Relaxed surfaces of ZnAl5Zr8 (Cmmm)

Miller indices refer to the conventional cell with roughly a = 5.4 Å, b = 9.4 Å, c = 10.8 Å. A slab's termination, or an adsorbate's site, needn't be the most stable one. Unless it was free, the lattice is the bulk crystal's, which may come from another functional.

A (111) slab (15 Al, 3 Zn and 24 Zr atoms), relaxed in r2SCAN with the first 14 atoms held:
42
Lattice="5.414 0 0 -2.6922 11.7425 0 0 0 26.8762" pbc="T T F"
Zr 2.692 6.718 11.805
Zr -0.008 11.066 11.995
Al 1.331 2.113 12.358
Al 4.038 2.113 12.358
Al -0.015 7.985 12.358
Zr -0.021 4.903 12.72
Zr 2.692 9.251 12.911
Zr 2.692 11.631 13.949
Zr 2.684 4.276 14.157
Al 2.677 1.174 14.51
Al -1.376 7.045 14.51
Zn 1.331 7.045 14.51
Zr -0.021 9.814 14.864
Zr -0.03 2.459 15.071
Zr -0.013 8.35 7.718
Zr -0.018 1.271 7.833
Al 2.712 9.802 7.977
Al 1.314 4.026 8.058
Al 4.066 4.019 8.055
Zr 2.699 6.784 8.555
Zr 0.005 11.007 8.656
Zr 2.682 1.724 9.605
Zr -0.011 6.169 9.859
Al -0.021 3.047 10.188
Zn -1.37 8.918 10.222
Al 1.361 8.92 10.215
Zr 2.693 11.715 10.501
Zr 2.693 4.378 10.711
Zr -0.035 4.804 16.176
Zr 2.687 9.19 16.372
Al 2.647 6.145 16.638
Al 1.308 0.239 16.671
Al 4.035 0.243 16.674
Zr 2.657 2.995 17.009
Zr -0.027 7.458 17.227
Zr -0.026 9.881 18.227
Zr -0.034 2.388 18.314
Zn 3.993 5.143 18.694
Al 1.356 5.16 18.794
Al 2.68 11.085 18.934
Zr 2.65 7.856 19.026
Zr 2.671 0.823 19.182

A (111) slab (30 Al, 6 Zn and 48 Zr atoms), relaxed in r2SCAN with the first 30 atoms held:
84
Lattice="10.828 0 0 -2.6922 11.7425 0 0 0 27.915" pbc="T T F"
Zr 2.692 1.768 11.805
Zr 8.106 1.768 11.805
Zr -0.008 6.155 12.012
Zr 5.406 6.155 12.012
Al -0.015 3.053 12.366
Al 5.399 3.053 12.366
Zn -1.361 8.924 12.366
Al 1.346 8.924 12.366
Zn 4.053 8.924 12.366
Al 6.76 8.924 12.366
Zr 2.701 11.693 12.719
Zr 8.115 11.693 12.719
Zr 2.692 4.338 12.927
Zr 8.106 4.338 12.927
Zr 2.692 6.718 13.966
Zr 8.106 6.718 13.966
Zr -0.008 11.066 14.156
Zr 5.406 11.066 14.156
Al 1.331 2.113 14.518
Al 4.038 2.113 14.518
Al 6.745 2.113 14.518
Al 9.452 2.113 14.518
Al -0.015 7.985 14.518
Al 5.399 7.985 14.518
Zr -0.021 4.903 14.881
Zr 5.393 4.903 14.881
Zr 2.692 9.251 15.071
Zr 8.106 9.251 15.071
Zr 2.692 11.631 16.11
Zr 8.106 11.631 16.11
Zr -0.001 3.408 7.708
Zr 8.075 8.08 7.849
Zr 2.818 8.062 7.854
Al 2.605 4.945 7.979
Al 8.225 4.948 7.979
Al -1.389 10.822 8.095
Al 4.031 10.836 8.089
Zn 6.791 10.847 8.195
Zn 1.413 10.863 8.183
Zr 2.684 1.882 8.548
Zr 8.117 1.897 8.562
Zr 5.41 5.912 8.598
Zr -0.001 6.157 8.704
Zr 5.412 8.516 9.623
Zr 0.004 8.537 9.664
Zr 0 1.234 9.864
Zr 5.424 1.229 9.912
Al 1.349 3.999 10.22
Al 4.027 3.976 10.217
Al 6.783 3.987 10.223
Al 9.466 4 10.217
Al 2.748 9.823 10.231
Al 8.142 9.823 10.231
Zr 2.731 6.772 10.518
Zr 8.083 6.778 10.512
Zr 0.024 11.169 10.693
Zr 5.399 11.181 10.723
Zr 2.697 4.249 16.37
Zr 8.1 4.247 16.366
Al 2.682 1.173 16.675
Al 8.097 1.173 16.669
Al -1.394 7.049 16.683
Zn 6.75 7.05 16.676
Zn 1.337 7.055 16.681
Al 4.024 7.05 16.684
Zr -0.014 9.791 17.046
Zr 5.396 9.789 17.039
Zr -0.022 2.458 17.265
Zr 5.393 2.479 17.256
Zr -0.024 4.922 18.189
Zr 5.375 4.928 18.209
Zr 2.631 9.193 18.403
Zr 8.157 9.192 18.413
Al 1.282 0.231 18.816
Al 4.072 0.231 18.82
Al 6.773 0.171 18.791
Al 9.409 0.167 18.791
Al 2.699 6.108 18.896
Al 8.053 6.107 18.885
Zr 8.112 2.941 19.035
Zr 2.667 2.968 19.047
Zr 5.386 7.586 19.197
Zr -0.036 7.421 19.305
Zr -0.026 9.967 20.163

A (110) slab (15 Al, 3 Zn and 24 Zr atoms), relaxed in r2SCAN with the first 14 atoms held:
42
Lattice="5.414 0 0 0 10.7621 0 0 0 27.5266" pbc="T T F"
Zr 5.393 2.68 12.197
Zr 5.393 8.083 12.197
Zn 1.331 0 12.981
Al 4.038 0 12.981
Al 1.331 5.381 12.981
Al 4.038 5.381 12.981
Zr 2.684 2.68 13.765
Zr 2.684 8.083 13.765
Al 2.677 0 15.329
Zr 5.384 1.382 15.329
Zr 5.384 3.979 15.329
Al 2.677 5.381 15.329
Zr 5.384 6.783 15.329
Zr 5.384 9.38 15.329
Zr 2.696 2.7 7.721
Zr 2.696 8.062 7.721
Al 1.303 0 8.228
Al 1.362 5.381 8.216
Al 4.035 5.381 8.226
Zn 4.033 0 8.325
Zr 0.002 2.706 9.088
Zr 0.002 8.056 9.088
Al 0.003 0 10.641
Zr 2.686 1.408 10.599
Zr 2.691 3.975 10.622
Al 5.4 5.381 10.612
Zr 2.691 6.787 10.622
Zr 2.686 9.355 10.599
Zr 2.679 2.682 16.923
Zr 2.679 8.081 16.923
Al 1.287 0 17.659
Zn 4.026 0 17.656
Al 1.314 5.381 17.671
Al 4.047 5.381 17.672
Zr 5.387 2.692 18.542
Zr 5.387 8.07 18.542
Zr 2.636 1.304 19.875
Zr 2.683 4.068 19.897
Zr 2.683 6.694 19.897
Zr 2.636 9.458 19.875
Al 5.341 0 20.028
Al 5.391 5.381 20.074

A (010) slab (15 Al, 3 Zn and 24 Zr atoms), relaxed in r2SCAN with the first 14 atoms held:
42
Lattice="5.4288 0 0 0 10.7621 0 0 0 27.4901" pbc="T T F"
Zn 0 0 12.184
Zr 2.714 1.382 12.184
Zr 2.714 3.979 12.184
Al 0 5.381 12.184
Zr 2.714 6.783 12.184
Zr 2.714 9.38 12.184
Zr 0 2.68 13.748
Zr 0 8.083 13.748
Al 1.357 0 14.527
Al 4.072 0 14.527
Al 1.357 5.381 14.527
Al 4.072 5.381 14.527
Zr 2.714 2.68 15.306
Zr 2.714 8.083 15.306
Zn 2.714 0 7.542
Al 2.714 5.381 7.451
Zr 0 4.07 7.622
Zr 0 6.692 7.622
Zr 0 1.292 7.653
Zr 0 9.47 7.653
Zr 2.714 2.686 9.005
Zr 2.714 8.077 9.005
Al 1.372 5.381 9.843
Al 4.057 5.381 9.843
Al 1.349 0 9.893
Al 4.08 0 9.893
Zr 0 2.689 10.579
Zr 0 8.073 10.579
Zn 2.714 0 16.861
Zr 0 1.409 16.886
Zr 0 3.971 16.886
Al 2.714 5.381 16.894
Zr 0 6.791 16.886
Zr 0 9.353 16.886
Zr 2.714 2.694 18.41
Zr 2.714 8.068 18.41
Al 1.354 0 19.222
Al 4.074 0 19.222
Al 1.34 5.381 19.28
Al 4.089 5.381 19.28
Zr 0 2.681 19.797
Zr 0 8.081 19.797

A (021) slab (15 Al, 3 Zn and 24 Zr atoms), relaxed in r2SCAN with the first 14 atoms held:
42
Lattice="5.4288 0 0 2.7144 11.7374 0 0 0 26.8491" pbc="T T F"
Zr 5.429 9.959 11.795
Zr 2.714 5.572 12
Al 1.357 2.804 12.355
Al 4.072 2.804 12.355
Al 2.714 8.673 12.355
Zr 5.429 0.037 12.71
Zr 5.429 7.387 12.914
Zr 5.429 5.006 13.951
Zr 2.714 0.658 14.139
Zn 2.714 3.739 14.502
Al 4.072 9.608 14.502
Al 6.786 9.608 14.502
Zr 2.714 6.82 14.866
Zr 5.429 2.472 15.054
Zr 2.714 8.326 7.694
Zr 5.428 3.647 7.84
Al 5.429 6.849 7.941
Al 1.314 0.953 8.127
Al 4.114 0.953 8.127
Zr 2.714 5.646 8.641
Zr 5.429 9.893 8.564
Zr 2.713 3.212 9.62
Zr 2.714 10.495 9.849
Zn 5.428 1.902 10.235
Al 4.082 7.74 10.198
Al 6.775 7.74 10.198
Zr 5.429 4.947 10.507
Zr 2.715 0.565 10.703
Zr 5.428 0.138 16.146
Zr 5.428 7.474 16.357
Al 1.363 4.657 16.62
Al 4.067 4.657 16.62
Al 5.429 10.541 16.671
Zr 2.715 1.916 17.001
Zr 2.716 9.22 17.257
Zr 2.715 6.739 18.187
Zr 5.429 2.553 18.296
Zn 5.43 5.57 18.805
Al 4.095 11.519 18.799
Al 6.763 11.519 18.8
Zr 5.429 8.763 19.02
Zr 2.715 4.093 19.131

A (001) slab (10 Al, 2 Zn and 16 Zr atoms), relaxed in r2SCAN with the first 12 atoms held:
28
Lattice="5.4288 0 0 0 9.3688 0 0 0 25.7621" pbc="T T F"
Zr 2.714 1.563 11.562
Zr 0 3.121 11.562
Zr 0 6.248 11.562
Zr 2.714 7.806 11.562
Zr 0 0 12.861
Zr 2.714 4.684 12.861
Al 2.714 0 14.263
Al 1.357 2.342 14.263
Al 4.072 2.342 14.263
Al 0 4.684 14.263
Al 1.357 7.027 14.263
Al 4.072 7.027 14.263
Zr 0 0 7.584
Zn 2.714 0 8.925
Al 1.348 2.327 8.893
Al 4.081 2.327 8.893
Al 1.348 7.042 8.893
Al 4.081 7.042 8.893
Zn 0 4.684 9.015
Zr 2.714 4.684 10.066
Zr 0 0 10.249
Zr 2.714 4.684 15.649
Zr 0 0 15.865
Zr 2.714 1.683 16.887
Zr 0 3.194 16.864
Zr 0 6.175 16.864
Zr 2.714 7.685 16.887
Zr 2.714 4.684 18.226

A (023) slab (40 Al, 8 Zn and 64 Zr atoms), relaxed in r2SCAN with the first 42 atoms held:
112
Lattice="5.4288 0 0 0 35.4015 0 0 0 26.3925" pbc="T T F"
Zr 2.714 2.879 11.445
Zr 0 20.58 11.445
Zr 0 0.849 11.525
Zr 2.714 18.55 11.525
Al 1.357 5.579 11.772
Al 4.072 5.579 11.772
Al 0 14.429 11.772
Al 1.357 23.279 11.772
Al 4.072 23.279 11.772
Al 2.714 32.13 11.772
Zr 2.714 10.308 12.019
Zr 0 28.009 12.019
Zr 0 8.278 12.099
Zr 2.714 25.979 12.099
Zr 2.714 13.577 12.885
Zr 0 31.277 12.885
Zr 0 11.545 12.967
Zr 2.714 29.246 12.967
Zn 2.714 7.438 13.196
Al 1.357 16.289 13.196
Al 4.072 16.289 13.196
Zn 0 25.139 13.196
Al 1.357 33.989 13.196
Al 4.072 33.989 13.196
Zr 0 3.331 13.426
Zr 2.714 21.032 13.426
Zr 2.714 1.3 13.507
Zr 0 19.001 13.507
Zr 0 6.598 14.293
Zr 2.714 24.299 14.293
Zr 2.714 4.568 14.373
Zr 0 22.269 14.373
Al 0 0.447 14.62
Al 1.357 9.298 14.62
Al 4.072 9.298 14.62
Al 2.714 18.148 14.62
Al 1.357 26.999 14.62
Al 4.072 26.999 14.62
Zr 2.714 11.998 14.947
Zr 0 14.027 14.867
Zr 0 29.698 14.947
Zr 2.714 31.728 14.867
Al 1.318 8.744 7.645
Al 4.111 8.744 7.645
Zr 0 11.72 7.835
Zn 2.714 35.325 7.826
Zr 2.714 13.629 7.941
Zr 2.714 29.52 7.883
Zr 0 31.345 7.932
Zr 2.714 17.003 8.602
Zr 0 34.719 8.564
Zr 0 14.727 8.77
Al 0 28.374 8.819
Zr 2.714 32.474 8.774
Al 2.714 10.693 8.872
Al 1.356 1.893 8.99
Al 4.073 1.893 8.99
Al 1.349 19.603 9.022
Al 4.079 19.603 9.022
Zr 2.714 4.731 9.241
Zr 0 6.611 9.306
Zr 0 22.444 9.274
Zr 2.714 24.34 9.354
Zr 2.714 27.626 10.045
Zr 2.714 7.781 10.117
Zr 0 9.881 10.059
Zr 0 25.49 10.173
Zn 0 3.747 10.305
Zn 2.714 21.477 10.305
Al 1.353 12.546 10.354
Al 4.075 12.546 10.354
Al 1.352 30.249 10.354
Al 4.077 30.249 10.354
Zr 2.714 15.281 10.637
Zr 0 17.293 10.569
Zr 2.714 34.978 10.627
Zr 0 32.975 10.652
Zr 0 17.298 15.745
Zr 2.714 35.001 15.747
Zr 2.714 15.281 15.814
Zr 0 33.001 15.773
Al 1.354 2.321 16.048
Al 4.075 2.321 16.048
Al 1.352 20.035 16.032
Al 4.077 20.035 16.032
Zn 0 11.118 16.079
Zn 2.714 28.814 16.091
Zr 0 24.794 16.219
Zr 0 4.987 16.335
Zr 2.714 7.092 16.271
Zr 2.714 22.657 16.338
Zr 2.714 25.935 17.043
Zr 0 8.273 17.084
Zr 0 27.833 17.118
Zr 2.714 10.144 17.156
Al 1.367 12.981 17.368
Al 4.062 12.981 17.368
Al 1.359 30.68 17.408
Al 4.069 30.68 17.408
Al 2.714 4.166 17.537
Zr 0 0.113 17.623
Zr 2.714 17.834 17.612
Al 0 21.911 17.575
Zr 0 15.585 17.793
Zr 2.714 33.245 17.828
Zr 0 18.95 18.444
Zr 2.714 1.208 18.47
Zr 2.714 20.755 18.505
Zr 0 3.157 18.563
Zn 0 32.666 18.569
Al 1.321 6.129 18.737
Al 4.108 6.129 18.737

A (113) slab (20 Al, 4 Zn and 32 Zr atoms), relaxed in r2SCAN with the first 21 atoms held:
56
Lattice="5.414 0 0 -2.6627 17.7312 0 0 0 26.1582" pbc="T T F"
Zr 0 4.117 11.465
Zr 2.713 6.149 11.548
Al 1.346 1.4 11.776
Al 4.053 1.4 11.776
Al 0.015 10.265 11.776
Zr 2.73 14.381 12.005
Zr 0.03 16.413 12.088
Zr 2.722 11.104 12.875
Zr 0.021 13.135 12.956
Zn 1.361 8.399 13.202
Al 4.068 8.399 13.202
Al 2.737 17.264 13.202
Zr 2.701 3.662 13.448
Zr 0 5.693 13.529
Zr 2.692 0.384 14.316
Zr -0.008 2.416 14.399
Al 2.707 6.532 14.627
Al -1.331 15.398 14.627
Al 1.376 15.398 14.627
Zr 0.008 10.648 14.856
Zr 2.722 12.68 14.939
Al 0.017 7.186 7.69
Al -1.302 15.875 7.685
Zr -0.004 12.931 7.85
Zn 1.39 15.869 7.757
Zr 2.733 11.002 7.918
Zr 2.726 7.71 8.567
Zr 0.02 9.922 8.743
Al 2.749 13.918 8.886
Al 1.341 5.213 8.996
Al 4.09 5.209 8.993
Zr 0.003 2.264 9.221
Zr 2.69 0.344 9.303
Zr 0.031 14.805 10.031
Zr 2.764 16.926 10.121
Al 2.707 3.252 10.283
Zn -1.332 12.121 10.36
Al 1.366 12.127 10.355
Zr 0.008 7.433 10.669
Zr 2.718 9.424 10.686
Zr 0.008 7.367 15.717
Zr 2.721 9.367 15.818
Al 1.34 4.644 16.025
Zn 4.054 4.659 16.022
Al 0.018 13.552 16.089
Zr 2.733 17.62 16.246
Zr 2.693 2.023 16.354
Zr 2.726 14.548 17.142
Zr 0.025 16.473 17.07
Al -1.368 11.636 17.41
Al 1.394 11.63 17.409
Al -0.022 2.792 17.556
Zr 2.69 6.842 17.619
Zr 0.002 9.05 17.797
Zr -0.015 5.72 18.448
Zr 2.698 3.928 18.483

A (112) slab (15 Al, 3 Zn and 24 Zr atoms), relaxed in r2SCAN with the first 14 atoms held:
42
Lattice="5.414 0 0 0.0296 14.2855 0 0 0 24.7687" pbc="T T F"
Al 1.346 2.509 11.039
Al 4.053 2.509 11.039
Zn 1.361 9.652 11.039
Al 4.068 9.652 11.039
Zr 5.414 7.067 11.899
Zr 2.722 14.194 11.886
Zr 2.701 5.06 12.225
Zr 5.422 12.186 12.21
Al 5.399 0.965 12.808
Al 2.707 8.108 12.808
Zr 5.406 4.029 13.406
Zr 2.713 11.155 13.391
Zr 2.692 2.021 13.73
Zr 5.414 9.149 13.717
Al 1.312 5.714 7.636
Al 4.108 5.715 7.634
Al 1.399 12.802 7.662
Zn 4.08 12.818 7.738
Zr 5.417 2.857 8.371
Zr 2.69 9.969 8.375
Zr 2.693 0.98 8.828
Zr 5.425 8.128 8.83
Al 2.705 4.035 9.199
Al 0.03 11.139 9.234
Zr 0.014 0.018 9.853
Zr 2.717 7.159 9.85
Zr 5.412 5.078 10.231
Zr 2.727 12.222 10.192
Al 1.34 6.556 14.566
Zn 4.054 6.569 14.56
Al 1.368 13.695 14.581
Al 4.069 13.695 14.582
Zr 2.694 4.051 15.403
Zr 5.419 11.184 15.399
Zr 5.398 1.924 15.705
Zr 2.693 9.062 15.7
Al 5.392 5.033 16.427
Al 2.715 12.149 16.466
Zr 5.403 8.09 16.737
Zr 2.689 0.955 16.753
Zr 2.698 6.314 17.117
Zr 5.426 13.456 17.147

A (100) slab (20 Al, 4 Zn and 32 Zr atoms), relaxed in r2SCAN:
56
Lattice="9.3688 0 0 0 10.7621 0 0 0 25.8576" pbc="T T F"
Al 2.302 0 7.641
Al 6.971 5.381 7.593
Al 9.348 5.381 8.763
Zn 0.043 0 8.866
Zr 1.577 2.651 8.926
Zr 7.806 2.725 8.92
Zr 7.806 8.037 8.92
Zr 1.577 8.111 8.926
Zr 4.597 1.381 8.986
Zr 4.761 3.995 8.969
Zr 4.761 6.767 8.969
Zr 4.597 9.381 8.986
Al 7.017 0 10.101
Al 2.359 5.381 10.096
Al 2.337 0 10.298
Al 7.071 5.381 10.255
Zr 9.338 1.397 11.521
Zr 6.25 2.682 11.536
Zr 0.034 3.973 11.507
Zr 0.034 6.79 11.507
Zr 6.25 8.08 11.536
Zr 9.338 9.365 11.521
Zn 4.669 0 11.604
Zr 3.127 2.695 11.551
Al 4.701 5.381 11.597
Zr 3.127 8.067 11.551
Al 7.002 0 12.875
Al 2.359 5.381 12.898
Al 2.318 0 12.982
Al 7.044 5.381 12.959
Zn 9.353 0 14.254
Zr 4.654 1.397 14.337
Zr 1.566 2.682 14.322
Zr 7.811 2.695 14.306
Al 0.017 5.381 14.26
Zr 1.566 8.08 14.322
Zr 7.811 8.067 14.306
Zr 4.654 9.365 14.337
Zr 4.719 3.973 14.351
Zr 4.719 6.79 14.351
Al 7.022 0 15.559
Al 2.387 5.381 15.603
Al 2.333 0 15.757
Al 7.043 5.381 15.762
Zr 9.281 1.381 16.872
Zr 3.122 2.725 16.938
Zr 6.261 2.651 16.932
Zr 0.077 3.995 16.888
Zr 0.077 6.767 16.888
Zr 3.122 8.037 16.938
Zr 6.261 8.111 16.932
Zr 9.281 9.381 16.872
Zn 4.727 0 16.992
Al 4.663 5.381 17.095
Al 6.986 0 18.217
Al 2.287 5.381 18.265

A (130) slab (20 Al, 4 Zn and 32 Zr atoms), relaxed in r2SCAN with the first 24 atoms held:
56
Lattice="9.3944 0 0 0 10.7621 0 0 0 25.828" pbc="T T F"
Al 4.68 0 11.56
Zr 9.377 1.382 11.56
Zr 3.115 2.68 11.562
Zr 6.245 2.68 11.559
Zr 9.377 3.979 11.56
Al 4.68 5.381 11.56
Zr 9.377 6.783 11.56
Zr 3.115 8.083 11.562
Zr 6.245 8.083 11.559
Zr 9.377 9.38 11.56
Al 2.327 0 12.914
Zn 7.025 0 12.914
Al 2.327 5.381 12.914
Al 7.025 5.381 12.914
Al 9.369 0 14.267
Zr 4.672 1.382 14.267
Zr 1.539 2.68 14.266
Zr 7.804 2.68 14.269
Zr 4.672 3.979 14.267
Al 9.369 5.381 14.267
Zr 4.672 6.783 14.267
Zr 1.539 8.083 14.266
Zr 7.804 8.083 14.269
Zr 4.672 9.38 14.267
Al 6.968 5.381 7.618
Zn 6.966 0 7.699
Al 0.003 0 8.789
Al 9.353 5.381 8.779
Zr 7.811 2.698 8.942
Zr 7.811 8.064 8.942
Zr 4.705 1.387 8.99
Zr 1.518 2.672 8.983
Zr 4.748 3.994 8.959
Zr 4.748 6.768 8.959
Zr 1.518 8.09 8.983
Zr 4.705 9.375 8.99
Zn 2.318 0 10.121
Al 2.328 5.381 10.105
Al 7.062 0 10.307
Al 7.069 5.381 10.252
Zn 2.344 0 15.529
Al 2.356 5.381 15.577
Al 7.013 0 15.683
Al 7.01 5.381 15.728
Zr 0.026 1.386 16.848
Zr 6.197 2.678 16.846
Zr 6.197 8.084 16.846
Zr 0.026 9.376 16.848
Zr 3.073 2.695 16.903
Zr 0.029 3.996 16.869
Zr 0.029 6.766 16.869
Zr 3.073 8.067 16.903
Al 4.621 0 17.01
Al 4.639 5.381 17.055
Al 2.258 0 18.136
Al 2.244 5.381 18.214

A (201) slab (20 Al, 4 Zn and 32 Zr atoms), relaxed in r2SCAN with the first 21 atoms held:
56
Lattice="9.3688 0 0 -4.6844 11.0991 0 0 0 25.1899" pbc="T T F"
Zr -1.563 9.829 10.787
Zr 1.563 9.829 10.787
Zr 4.684 8.569 11.105
Al 2.342 1.66 11.448
Al 7.027 1.66 11.448
Al 0 7.209 11.448
Zr 4.684 5.85 11.791
Zr -1.563 4.59 12.109
Zr 1.563 4.59 12.109
Zr 4.684 3.332 12.426
Zn 0 1.991 12.764
Al -2.342 7.541 12.764
Al 2.342 7.541 12.764
Zr 4.684 0.651 13.102
Zr -3.121 10.492 13.419
Zr 3.121 10.492 13.419
Zr 0 9.233 13.737
Al 2.342 2.323 14.08
Al 7.027 2.323 14.08
Al 4.684 7.873 14.08
Zr 0 6.513 14.423
Al -2.245 6.237 7.623
Al 2.245 6.237 7.623
Zn 0 0.299 7.721
Zr 0 10.619 8.062
Zr -3.078 9.1 8.236
Zr 3.078 9.1 8.236
Zr 0 7.92 8.568
Al 4.684 6.478 8.689
Al 2.294 0.946 8.844
Al 7.074 0.946 8.844
Zr 0 5.246 9.214
Zr 3.094 3.932 9.497
Zr 6.275 3.932 9.497
Zr 0 2.663 9.878
Zn 4.684 1.388 10.124
Al -2.367 6.871 10.171
Al 2.367 6.871 10.171
Zr 4.684 11.076 10.574
Zr 3.114 5.276 14.803
Zr 6.255 5.276 14.803
Zr 0 4.015 15.06
Zn 4.684 2.601 15.391
Al -2.326 8.244 15.464
Al 2.326 8.244 15.464
Zr 0 1.31 15.644
Zr 3.133 0.071 15.989
Zr 6.236 0.071 15.989
Zr 4.684 9.885 16.208
Al 2.294 2.996 16.694
Al 7.075 2.996 16.694
Al 0 8.572 16.815
Zr 4.684 7.092 16.935
Zr -1.583 5.958 17.205
Zr 1.583 5.958 17.205
Zr 4.684 4.421 17.478

A (011) slab (15 Al, 3 Zn and 24 Zr atoms), relaxed in r2SCAN with the first 18 atoms held:
42
Lattice="5.4288 0 0 0 14.2688 0 0 0 25.5995" pbc="T T F"
Al 1.357 3.631 11.033
Al 4.072 3.631 11.033
Al 1.357 10.765 11.033
Al 4.072 10.765 11.033
Zr 2.714 6.226 11.879
Zr 0 13.345 11.892
Zr 2.714 1.082 12.219
Zr 0 8.233 12.205
Al 0 5.169 12.8
Zn 2.714 12.303 12.8
Zr 0 2.105 13.395
Zr 2.714 9.256 13.38
Zr 2.714 4.111 13.72
Zr 0 11.261 13.707
Al 1.357 6.707 14.566
Al 4.072 6.707 14.566
Al 1.357 13.841 14.566
Al 4.072 13.841 14.566
Al 1.315 0.42 7.635
Al 4.114 0.42 7.635
Zr 0 3.288 8.401
Zr 2.714 10.502 8.474
Zr 0 12.24 8.816
Zr 2.714 5.164 8.852
Al 2.714 2.1 9.207
Zn 0 9.219 9.223
Zr 0 6.106 9.879
Zr 2.714 13.261 9.865
Zr 0 1.069 10.221
Zr 2.714 8.248 10.211
Zr 2.714 2.122 15.374
Zr 0 9.228 15.374
Zr 0 4.211 15.749
Zr 2.714 11.365 15.692
Zn 0 1.026 16.361
Al 2.714 8.275 16.456
Zr 0 12.29 16.722
Zr 2.714 5.179 16.785
Zr 0 6.97 17.144
Zr 2.714 14.161 17.19
Al 1.364 2.63 17.901
Al 4.065 2.63 17.901

A (130) slab (40 Al, 8 Zn and 64 Zr atoms), relaxed in r2SCAN:
112
Lattice="9.3944 0 0 0 21.5242 0 0 0 25.828" pbc="T T F"
Al 2.442 5.402 7.625
Al 6.934 5.397 7.623
Al 2.436 21.522 7.707
Zn 6.928 21.484 7.714
Al 0.01 0.016 8.717
Al 9.383 5.37 8.679
Al 0.031 10.751 8.737
Al 9.377 16.146 8.697
Zr 1.599 2.695 8.875
Zr 7.793 2.7 8.891
Zr 4.684 4.023 8.937
Zr 1.546 8.049 8.908
Zr 7.825 8.059 8.901
Zr 1.499 13.443 8.908
Zr 7.87 13.431 8.905
Zr 7.831 18.848 8.91
Zr 1.556 18.867 8.9
Zr 4.666 1.379 8.993
Zr 4.686 6.734 8.973
Zr 4.666 9.335 9.016
Zr 4.661 12.173 9.004
Zr 4.686 14.721 8.973
Zr 4.688 17.58 8.97
Zr 4.66 20.156 9.024
Zn 2.334 10.756 10.119
Al 7.039 10.755 10.128
Al 7.047 16.147 10.088
Al 2.319 16.15 10.09
Zn 2.313 0.004 10.303
Al 7.049 0.011 10.311
Al 2.311 5.377 10.253
Al 7.056 5.376 10.253
Zr 9.383 1.402 11.504
Zr 6.252 2.683 11.548
Zr 9.378 3.965 11.5
Zr 9.377 6.786 11.512
Zr 3.12 8.085 11.526
Zr 6.247 8.09 11.523
Zr 9.376 9.36 11.481
Zr 9.379 12.144 11.473
Zr 6.249 13.447 11.491
Zr 3.116 13.452 11.497
Zr 9.378 14.748 11.476
Zr 9.378 17.557 11.476
Zr 3.11 18.829 11.532
Zr 6.249 18.831 11.518
Zr 9.38 20.135 11.508
Al 4.689 0.007 11.64
Zr 3.116 2.683 11.557
Al 4.68 5.372 11.613
Al 4.698 10.765 11.591
Al 4.678 16.146 11.562
Al 2.326 10.764 12.877
Zn 7.029 10.766 12.873
Al 2.321 16.141 12.874
Al 7.032 16.142 12.873
Al 2.329 0.002 12.951
Zn 7.02 0.004 12.955
Al 2.334 5.379 12.954
Al 7.017 5.38 12.955
Al 9.351 0.003 14.237
Al 9.36 10.769 14.188
Al 9.369 16.134 14.215
Zr 1.539 2.69 14.331
Zr 7.8 2.685 14.337
Al 9.371 5.383 14.266
Zr 1.545 8.067 14.296
Zr 7.8 8.069 14.31
Zr 4.669 9.373 14.32
Zr 4.666 12.164 14.324
Zr 1.539 13.445 14.271
Zr 7.797 13.445 14.28
Zr 4.671 14.727 14.328
Zr 4.672 17.548 14.316
Zr 1.534 18.847 14.302
Zr 7.802 18.852 14.305
Zr 4.673 20.122 14.347
Zr 4.67 1.382 14.355
Zr 4.671 3.986 14.351
Zr 4.671 6.795 14.352
Zn 2.342 10.766 15.525
Al 7 10.773 15.517
Al 2.343 16.139 15.575
Al 6.993 16.139 15.575
Al 2.335 5.388 15.738
Al 7.002 5.384 15.74
Zn 2.321 21.518 15.709
Al 7.01 21.517 15.7
Zr 9.388 1.411 16.824
Zr 9.389 9.394 16.804
Zr 9.383 12.141 16.835
Zr 9.383 20.097 16.812
Zr 3.156 2.681 16.92
Zr 6.179 2.669 16.922
Zr 9.363 3.959 16.855
Zr 9.361 6.817 16.858
Zr 3.099 8.105 16.928
Zr 6.218 8.086 16.918
Zr 6.256 13.462 16.937
Zr 9.365 14.785 16.891
Zr 9.363 17.496 16.855
Zr 3.108 18.811 16.92
Zr 6.224 18.821 16.927
Zr 3.055 13.457 16.953
Al 4.672 5.384 17.131
Al 4.645 10.778 17.111
Al 4.666 16.132 17.149
Al 4.624 21.513 17.091
Zn 7.121 10.722 18.114
Al 2.219 10.76 18.121
Al 2.213 16.165 18.203
Al 7.115 16.159 18.205
